Relaxed surfaces of Sc3In3S2Se4 (Cmcm)

Miller indices refer to the conventional cell with roughly a = 11.5 Å, b = 6.6 Å, c = 15.1 Å. A slab's termination, or an adsorbate's site, needn't be the most stable one. Unless it was free, the lattice is the bulk crystal's, which may come from another functional.

A (001) slab (12 In, 8 S, 12 Sc and 16 Se atoms), relaxed in r2SCAN+rVV10 with the first 18 atoms held:
48
Lattice="6.6052 0 0 -0.0131 11.4482 0 0 0 30.0592" pbc="T T F"
S 4.387 3.837 12.58
S 1.078 9.561 12.58
Se 1.117 1.91 12.831
Se 1.083 5.709 12.831
Se 4.413 7.634 12.831
Se 4.379 11.433 12.831
In 5.413 2.062 15.03
In 2.381 3.824 15.03
In 5.399 5.569 15.03
In 2.104 7.786 15.03
In 5.677 9.548 15.03
In 2.09 11.293 15.03
Se 1.117 1.91 17.228
Se 1.083 5.709 17.228
Se 4.413 7.634 17.228
Se 4.379 11.433 17.228
S 4.387 3.837 17.48
S 1.078 9.561 17.48
In 4.547 0.324 7.858
In 1.148 5.734 7.856
In 1.186 9.376 7.859
Se 2.22 0.007 9.659
Se 2.183 3.804 9.682
Se 5.507 5.764 9.68
Se 5.473 9.554 9.652
S 2.184 7.621 9.842
S 5.506 1.875 9.882
Sc 6.594 0.008 11.247
Sc 3.353 1.959 11.249
Sc 6.561 3.811 11.194
Sc 3.309 5.695 11.223
Sc 0.025 7.638 11.251
Sc 3.234 9.517 11.257
Sc 3.322 1.918 18.82
Sc 6.542 3.802 18.782
Sc 3.298 5.74 18.817
Sc 3.259 9.503 18.835
Sc -0.002 11.421 18.83
Sc 0.047 7.693 18.854
S 5.522 1.921 20.213
S 2.22 7.603 20.185
Se 2.219 0.019 20.372
Se 2.165 3.811 20.399
Se 5.501 5.733 20.407
Se 5.469 9.545 20.383
In 0.957 1.764 22.208
In 4.466 3.683 22.196
In 4.129 7.746 22.197

A (001) slab (12 In, 8 S, 12 Sc and 16 Se atoms), relaxed in r2SCAN+rVV10:
48
Lattice="6.6118 0 0 0 11.4368 0 0 0 30.0592" pbc="T T F"
In 2.491 0 7.811
In 2.173 3.943 7.785
In 2.173 7.494 7.785
Se 1.09 1.914 9.586
Se 4.394 3.787 9.623
Se 4.394 7.65 9.623
Se 1.09 9.523 9.586
S 4.396 0 9.81
S 1.153 5.718 9.782
Sc 6.569 0 11.177
Sc 3.305 1.86 11.163
Sc 6.583 3.858 11.182
Sc 3.339 5.718 11.163
Sc 6.583 7.579 11.182
Sc 3.305 9.577 11.163
S 2.14 0 12.514
S 5.517 5.718 12.519
Se 5.515 1.923 12.754
Se 2.19 3.807 12.772
Se 2.19 7.629 12.772
Se 5.515 9.514 12.754
In 1.183 1.741 14.732
In 0.866 5.718 14.709
In 1.183 9.696 14.732
In 4.489 3.978 15.327
In 4.489 7.459 15.327
In 4.172 0 15.35
Se 5.495 1.911 17.288
Se 2.21 3.796 17.305
Se 2.21 7.641 17.305
Se 5.495 9.526 17.288
S 2.211 0 17.54
S 5.446 5.718 17.545
Sc 0.033 0 18.896
Sc 3.277 1.86 18.877
Sc -0.001 3.859 18.897
Sc 3.263 5.718 18.882
Sc -0.001 7.578 18.897
Sc 3.277 9.577 18.877
S 1.09 5.718 20.25
S 4.459 0 20.277
Se 1.088 1.931 20.436
Se 1.088 9.506 20.436
Se 4.396 3.805 20.473
Se 4.396 7.632 20.473
In 5.797 5.718 22.249
In 5.479 1.775 22.274
In 5.479 9.661 22.274

A (001) slab (6 In, 4 S, 6 Sc and 8 Se atoms), relaxed in r2SCAN+rVV10 with the first 9 atoms held:
24
Lattice="6.6118 0 0 3.3059 5.7184 0 0 0 27.8611" pbc="T T F"
Sc 0 0 11.24
Sc 3.306 1.847 11.24
Sc 6.612 3.871 11.24
S 2.18 0 12.58
Se 5.518 1.923 12.831
Se 2.212 3.795 12.831
In 4.23 0 15.03
In 1.187 1.743 15.03
In 4.493 3.975 15.03
In 0.587 0 7.438
In 3.686 1.645 7.574
In 6.992 4.074 7.574
Se 1.118 1.925 9.595
Se 4.424 3.793 9.595
S 4.435 0 9.786
Se 5.515 1.92 16.86
Se 2.209 3.798 16.86
S 2.186 0 17.077
Sc 0.003 0 18.638
Sc 3.306 1.856 18.638
Sc 6.612 3.863 18.638
S 4.432 0 19.822
Se 7.705 1.925 20.002
Se 4.399 3.793 20.002

A (001) slab (6 In, 4 S, 6 Sc and 8 Se atoms), relaxed in r2SCAN+rVV10 with the first 9 atoms held:
24
Lattice="6.6118 0 0 3.3059 5.7184 0 0 0 27.8611" pbc="T T F"
Sc 0 0 11.24
Sc 3.306 1.847 11.24
Sc 6.612 3.871 11.24
S 2.18 0 12.58
Se 5.518 1.923 12.831
Se 2.212 3.795 12.831
In 4.23 0 15.03
In 1.187 1.743 15.03
In 4.493 3.975 15.03
In 1.012 0 7.421
In 4.285 1.615 7.544
In 7.591 4.104 7.544
Se 1.119 1.934 9.608
Se 4.425 3.785 9.608
S 4.448 0 9.82
Se 5.514 1.921 16.866
Se 2.208 3.797 16.866
S 2.181 0 17.086
Sc 0.002 0 18.643
Sc 3.303 1.855 18.642
Sc 6.609 3.864 18.642
S 4.431 0 19.826
Se 7.702 1.927 20.008
Se 4.396 3.792 20.008
